Relaxed structures from a DFT study of a regular O atom near the interface of amorphous Al2O3 on ZnO(11-20)

They can include metastable forms and reference structures, such as a clean host or a free molecule. Learned potentials proposed many of the starting structures, and made any amorphous part.

A reaction's end (Al50HO139Zn64, charge +1), relaxed in HSE06:
254
Lattice="11.2082 0 0 0 10.4233 0 0 0 24.4161" pbc="T T T"
Zn 7.561 2.673 0.262
O 3.965 7.141 0.528
O 9.635 1.721 0.594
Zn 3.847 5.136 0.629
O 7.568 10.02 0.612
Zn 9.556 10.185 0.59
O 7.568 4.578 0.718
Zn 1.872 2.601 0.792
O 1.877 4.615 0.782
O 9.483 7.266 0.834
Zn 2.026 7.917 0.788
Zn 7.647 7.912 0.843
O 2.02 9.818 0.789
Zn 3.768 0.061 0.949
O 3.794 2.064 0.851
Zn 9.319 5.232 0.912
O 6.717 2.072 2.204
Zn 10.346 2.521 2.248
Zn 6.73 0.123 2.309
O 4.737 4.644 2.306
Zn 6.649 5.188 2.258
Zn 4.841 7.796 2.274
O 10.396 9.765 2.337
Zn 1.042 10.401 2.334
O 1.034 1.964 2.388
Zn 4.884 2.679 2.399
O 10.409 4.522 2.367
O 1.135 7.18 2.429
O 6.691 7.187 2.368
Zn 10.488 7.81 2.423
O 4.881 9.785 2.358
Zn 1.034 5.227 2.485
O 9.468 1.965 3.917
Zn 7.612 2.625 3.855
O 7.585 4.597 3.934
O 3.911 7.21 3.92
O 7.617 9.793 3.907
Zn 9.482 10.412 3.944
O 3.899 1.974 3.95
Zn 2.024 2.579 3.965
O 2.024 4.56 4.018
Zn 3.873 5.234 3.963
Zn 9.455 5.174 3.983
O 9.492 7.155 3.991
Zn 2.049 7.843 4.021
Zn 7.626 7.809 3.973
O 2.029 9.811 3.973
Zn 3.903 10.412 3.964
O 6.698 1.972 5.509
Zn 10.417 2.58 5.521
Zn 6.681 5.206 5.548
Zn 6.706 10.415 5.534
O 1.076 1.962 5.574
Zn 4.837 2.605 5.557
O 4.809 4.586 5.578
O 10.422 4.559 5.588
Zn 1.075 5.197 5.617
O 1.096 7.175 5.619
O 6.697 7.183 5.598
Zn 4.836 7.81 5.558
Zn 10.431 7.795 5.588
O 4.839 9.785 5.57
O 10.422 9.774 5.569
Zn 1.077 10.409 5.574
Zn 7.634 2.578 7.122
O 9.496 1.945 7.154
O 3.897 1.971 7.172
Zn 2.031 2.596 7.153
O 2.022 4.572 7.23
O 7.622 4.557 7.161
Zn 3.885 5.204 7.198
Zn 9.49 5.175 7.204
O 3.905 7.181 7.191
O 9.501 7.155 7.209
Zn 2.037 7.803 7.222
Zn 7.637 7.796 7.204
O 2.028 9.778 7.187
O 7.637 9.771 7.155
Zn 3.893 10.413 7.163
Zn 9.501 10.39 7.195
O 6.713 1.944 8.762
O 1.099 1.962 8.778
Zn 4.864 2.605 8.753
Zn 10.431 2.557 8.751
O 10.431 4.534 8.829
O 4.811 4.582 8.838
Zn 1.083 5.185 8.84
Zn 6.683 5.192 8.752
Zn 4.845 7.808 8.797
Zn 10.453 7.783 8.794
O 4.838 9.783 8.774
O 10.439 9.758 8.828
Zn 1.086 10.403 8.787
Zn 6.712 10.384 8.77
O 1.115 7.163 8.865
O 6.709 7.166 8.85
Zn 2.099 2.628 10.296
Zn 7.655 2.566 10.347
O 7.618 4.543 10.344
Zn 3.889 0.017 10.351
O 9.498 1.862 10.363
O 3.958 2.009 10.395
O 9.54 7.119 10.409
O 3.946 7.173 10.441
Zn 2.086 7.802 10.431
O 7.657 9.71 10.358
O 2.039 9.765 10.379
O 2.015 4.603 10.486
Zn 9.495 5.132 10.451
Zn 3.902 5.196 10.469
Zn 7.667 7.744 10.451
Zn 9.526 10.291 10.492
O 1.179 1.845 11.911
Zn 10.502 2.428 11.898
O 4.891 9.792 11.928
O 6.759 1.881 12.043
O 10.495 4.388 12.049
Zn 6.761 5.139 12.023
Zn 6.788 10.274 12.035
Zn 4.876 2.596 12.055
Zn 10.436 7.67 12.064
Zn 4.855 7.786 12.076
Zn 1.153 10.259 12.075
O 4.851 4.603 12.164
Zn 1.109 5.224 12.172
O 6.707 7.13 12.248
O 1.21 7.268 12.231
O 10.477 9.659 12.169
O 7.968 4.151 13.131
O 9.176 6.544 13.149
O 8.021 9.342 13.216
O 3.619 1.682 13.296
Al 2.067 2.502 13.301
O 2.601 9.538 13.258
O 9.302 1.551 13.402
Al 7.746 2.463 13.427
O 2.419 4.248 13.357
O 3.728 6.866 13.439
Al 4.123 10.412 13.467
Al 9.61 4.871 13.582
Al 7.85 7.623 13.567
Al 2.277 7.861 13.586
Al 3.944 5.1 13.713
Al 9.595 9.994 13.859
O 0.683 2.846 14.334
O 0.215 5.633 14.267
O 5.428 10.059 14.511
O 11.106 0.305 14.598
O 9.965 8.383 14.719
O 6.828 1.965 14.832
Al 10.429 1.998 14.79
O 4.848 4.101 14.873
O 9.566 3.718 14.977
Al 11.155 7.132 15.13
O 1.377 8.194 15.121
Al 1.25 4.434 15.213
O 7.56 7.393 15.331
Al 6.766 0.23 15.409
O 2.817 5.518 15.612
O 8.551 10.309 15.579
Al 0.982 9.93 15.739
H 2.043 2.209 15.832
O 2.327 0.579 15.947
Al 6.128 3.174 15.932
O 2.277 3.125 16.124
O 6.832 4.834 16.233
Al 9.014 8.006 16.219
Al 3.76 4.074 16.309
Al 6.414 6.54 16.41
O 5.012 7.63 16.382
O 10.134 1.889 16.552
O 10.295 6.8 16.61
Al 9.94 3.65 16.706
O 0.25 4.532 16.712
O 4.602 2.553 16.881
Al 3.476 6.665 16.996
O 6.308 0.022 17.102
Al 9.484 0.283 17.093
Al 3.328 1.323 17.186
O 11.07 9.768 17.209
O 7.191 2.715 17.357
O 4.474 5.239 17.512
O 1.748 6.747 17.682
Al 5.057 8.988 17.721
O 8.727 8.769 17.754
Al 7.367 4.537 17.919
Al 0.151 5.921 17.927
O 7.172 6.519 18.032
O 3.948 10.317 18.026
O 9.135 4.388 18.105
Al 7.02 1.22 18.245
O 3.882 7.757 18.461
O 8.693 0.763 18.608
O 2.273 1.546 18.679
Al 11.054 9.002 18.847
Al 7.622 8.009 18.901
O 2.791 4.113 19.036
Al 4.5 4.495 19.133
O 10.709 7.269 19.124
Al 2.32 7.551 19.141
Al 1.343 3.026 19.237
O 6.172 9.017 19.19
O 6.242 4.121 19.262
O 0.339 4.682 19.262
O 1.605 9.151 19.305
Al 2.82 0.011 19.38
O 10.896 2.328 19.391
Al 9.964 3.908 19.688
O 6.301 1.418 19.935
Al 9.699 1.236 20.113
O 10.375 9.918 20.195
O 8.654 2.748 20.298
Al 6.986 3.092 20.536
O 2.152 6.573 20.513
O 8.189 7.668 20.516
Al 5.766 10.194 20.482
Al 9.838 6.913 20.654
O 3.971 10.209 20.745
Al 2.414 4.773 20.811
O 4.244 4.72 20.876
O 9.527 5.184 20.889
O 1.705 3.083 21.009
O 6.925 4.342 21.815
O 11.059 7.62 21.771
O 6.698 9.609 21.857
O 1.418 0.106 21.988
O 10.164 1.137 21.977
Al 10.892 9.885 21.951
Al 7.143 7.743 22.134
Al 5.358 5.047 22.176
O 5.503 6.803 22.173
Al 1.629 7.093 22.167
Al 1.651 1.903 22.256
Al 3.17 10.068 22.404
Al 8.709 4.902 22.486
O 1.922 5.295 22.471
O 2.97 8.236 22.559
O 3.319 1.528 22.739
O 8.522 6.742 22.781
O 8.833 3.278 23.107
Al 10.139 2.22 23.387
Al 4.619 7.884 23.428
O 10.169 9.204 23.436
O 4.677 4.125 23.542
O 6.149 1.532 23.632
O 0.692 2.619 23.567
O 10.351 5.301 23.597
Al 10.231 7.353 23.556
O 4.555 9.767 23.608
Al 6.393 10.123 23.62
Al 4.581 2.35 23.687
Al 0.882 5.162 23.838
O 6.429 8.21 23.814
O 0.879 7.021 23.933

A reaction's end (Al50HO139Zn64, charge +1), relaxed in HSE06:
254
Lattice="11.2082 0 0 0 10.4233 0 0 0 24.4161" pbc="T T T"
Zn 7.54 2.704 0.247
O 3.941 7.169 0.493
O 9.658 1.753 0.58
Zn 3.833 5.162 0.608
O 7.554 10.049 0.583
Zn 9.547 10.215 0.586
O 1.858 4.637 0.747
O 7.561 4.605 0.709
O 3.772 2.085 0.821
Zn 1.85 2.627 0.782
O 9.468 7.296 0.824
Zn 1.994 7.922 0.78
Zn 7.624 7.934 0.807
O 1.999 9.818 0.82
Zn 3.744 0.075 0.904
Zn 9.314 5.259 0.922
O 6.711 2.082 2.208
Zn 4.826 7.808 2.248
Zn 6.721 0.129 2.294
Zn 10.341 2.526 2.261
O 4.725 4.648 2.283
Zn 6.639 5.196 2.256
O 6.68 7.201 2.345
O 4.866 9.799 2.322
O 10.381 9.78 2.34
O 1.036 1.979 2.393
Zn 4.867 2.678 2.382
O 10.401 4.528 2.368
O 1.118 7.181 2.429
Zn 10.473 7.823 2.422
Zn 1.033 10.41 2.357
Zn 1.032 5.225 2.474
O 3.9 1.965 3.948
O 9.476 1.962 3.942
Zn 7.611 2.617 3.863
O 7.584 4.592 3.928
O 3.908 7.202 3.901
O 7.611 9.788 3.895
Zn 3.902 10.4 3.948
Zn 2.019 2.568 3.995
O 2.018 4.551 4.016
Zn 3.871 5.222 3.954
Zn 9.46 5.164 3.999
O 9.489 7.15 3.996
Zn 2.041 7.831 4.023
Zn 7.62 7.799 3.959
O 2.025 9.804 3.993
Zn 9.478 10.405 3.961
O 6.713 1.952 5.53
Zn 4.838 7.783 5.543
Zn 6.712 10.392 5.535
O 1.097 1.946 5.631
Zn 4.843 2.576 5.56
Zn 10.429 2.555 5.56
O 10.428 4.536 5.602
O 4.814 4.56 5.566
Zn 1.087 5.165 5.639
Zn 6.689 5.181 5.555
O 1.103 7.149 5.629
O 6.702 7.162 5.593
Zn 10.436 7.771 5.598
O 4.843 9.761 5.556
O 10.427 9.756 5.583
Zn 1.086 10.388 5.605
Zn 7.663 2.541 7.144
O 3.918 1.927 7.187
O 9.533 1.913 7.218
Zn 2.044 2.548 7.247
O 7.638 4.521 7.163
Zn 9.512 5.135 7.237
Zn 3.896 5.156 7.195
O 3.914 7.137 7.181
O 9.515 7.12 7.224
Zn 2.042 7.758 7.242
Zn 7.651 7.758 7.202
O 2.038 9.741 7.218
O 7.652 9.737 7.152
Zn 3.905 10.368 7.161
Zn 9.521 10.352 7.226
O 2.032 4.527 7.257
O 6.756 1.903 8.806
Zn 4.886 2.534 8.767
Zn 10.491 2.502 8.826
O 4.832 4.514 8.834
Zn 6.71 5.133 8.768
Zn 10.472 7.727 8.818
Zn 4.866 7.752 8.78
O 4.865 9.729 8.77
Zn 6.741 10.341 8.777
Zn 1.11 10.361 8.83
O 1.166 1.92 8.924
O 10.45 4.481 8.858
Zn 1.108 5.106 8.893
O 1.132 7.093 8.882
O 6.729 7.114 8.857
O 10.463 9.709 8.855
O 7.66 4.476 10.348
O 7.714 9.667 10.348
Zn 3.895 10.323 10.348
O 3.966 1.893 10.414
Zn 7.784 2.501 10.361
Zn 3.882 5.141 10.427
O 9.565 7.05 10.435
O 3.947 7.115 10.418
Zn 7.708 7.698 10.446
O 2.04 9.694 10.425
O 9.637 1.822 10.492
O 2.025 4.506 10.547
Zn 9.546 5.055 10.512
Zn 2.07 7.725 10.468
Zn 9.59 10.248 10.543
Zn 2.095 2.517 10.567
Zn 4.97 2.57 11.89
O 4.952 9.713 11.923
O 6.794 1.83 12.03
Zn 6.795 5.096 12.009
Zn 4.874 7.683 12.044
Zn 6.848 10.221 12.016
Zn 10.679 2.347 12.087
O 10.512 4.323 12.121
O 4.865 4.525 12.107
Zn 10.457 7.593 12.094
Zn 1.171 10.196 12.145
O 6.73 7.07 12.239
O 10.499 9.582 12.228
O 1.392 1.722 12.297
Zn 1.152 5.056 12.284
O 1.216 7.154 12.252
O 7.972 4.134 13.153
O 9.205 6.505 13.216
O 8.035 9.268 13.211
O 2.687 9.408 13.219
O 9.261 1.546 13.432
Al 7.725 2.454 13.433
O 3.736 6.761 13.405
O 3.895 1.642 13.516
O 2.431 4.096 13.483
Al 4.209 10.211 13.482
Al 3.951 4.998 13.633
Al 7.845 7.562 13.59
Al 2.282 7.751 13.589
Al 9.625 4.821 13.664
Al 9.553 9.945 13.915
Al 2.098 2.261 14.016
H 4.496 2.004 14.192
O 0.496 2.892 14.428
O 0.213 5.588 14.353
O 5.499 9.973 14.54
O 11.033 0.291 14.609
O 6.71 1.996 14.804
O 9.913 8.352 14.848
Al 10.307 1.966 14.877
O 4.884 4.138 14.853
O 9.463 3.73 15.108
O 1.352 8.178 15.089
Al 11.139 7.106 15.169
Al 1.272 4.388 15.282
O 7.506 7.332 15.337
Al 6.774 0.274 15.424
O 8.53 0.001 15.536
O 2.304 0.615 15.496
O 2.771 5.573 15.689
Al 0.952 9.915 15.677
O 2.486 3.03 15.821
Al 6.15 3.224 15.98
Al 3.774 4.167 16.295
O 6.825 4.867 16.266
O 4.965 7.709 16.339
Al 8.957 7.8 16.289
Al 6.305 6.545 16.44
O 10.11 1.847 16.636
O 10.295 6.678 16.648
Al 9.98 3.609 16.796
Al 3.115 1.534 16.854
O 4.628 2.654 16.912
O 0.356 4.413 16.858
Al 3.444 6.748 16.995
O 6.295 0.107 17.1
Al 9.445 0.204 17.104
O 11.108 9.771 17.2
O 7.26 2.755 17.355
O 4.535 5.368 17.488
Al 5.003 9.126 17.617
O 1.73 6.824 17.718
O 8.712 8.817 17.682
O 3.79 10.417 17.692
Al 7.417 4.587 17.923
Al 0.18 5.924 17.989
O 7.212 6.605 17.994
O 9.181 4.448 18.15
Al 7.026 1.279 18.251
O 2.144 1.612 18.43
O 3.871 7.893 18.424
O 8.668 0.744 18.633
O 2.784 4.153 18.888
Al 7.583 8.112 18.873
Al 11.093 9.043 18.854
Al 1.321 3.065 19.134
Al 4.5 4.515 19.068
O 10.685 7.321 19.124
O 6.125 9.117 19.129
Al 2.815 0.128 19.153
O 6.255 4.182 19.237
Al 2.345 7.656 19.15
O 1.619 9.246 19.293
O 10.866 2.399 19.373
O 0.382 4.754 19.391
Al 9.964 3.961 19.743
O 6.281 1.489 19.922
Al 9.686 1.274 20.097
O 10.385 9.961 20.185
O 8.64 2.789 20.298
Al 5.731 10.265 20.444
Al 6.973 3.148 20.526
O 2.167 6.641 20.485
O 8.147 7.744 20.488
Al 9.793 6.975 20.648
O 3.92 10.316 20.593
Al 2.331 4.816 20.698
O 4.19 4.749 20.801
O 1.764 3.058 20.893
O 9.476 5.245 20.897
O 6.881 4.386 21.807
O 11.034 7.653 21.76
O 6.642 9.655 21.822
O 1.39 0.162 22.005
O 10.139 1.178 21.963
Al 10.882 9.934 21.95
Al 5.293 5.084 22.117
O 5.463 6.842 22.137
Al 1.602 7.115 22.137
Al 7.1 7.787 22.107
Al 1.654 1.96 22.207
Al 3.148 10.116 22.299
O 1.835 5.297 22.378
Al 8.665 4.951 22.498
O 2.944 8.283 22.498
O 3.318 1.569 22.687
O 8.487 6.8 22.762
O 8.806 3.313 23.094
Al 10.126 2.267 23.367
Al 4.578 7.928 23.389
O 10.166 9.237 23.432
O 0.684 2.716 23.506
O 4.631 4.163 23.498
Al 10.222 7.383 23.544
O 4.518 9.812 23.544
O 6.129 1.571 23.625
O 10.313 5.34 23.588
Al 6.363 10.162 23.594
Al 4.558 2.387 23.657
Al 0.851 5.145 23.786
O 6.39 8.252 23.788
O 0.876 7.023 23.904
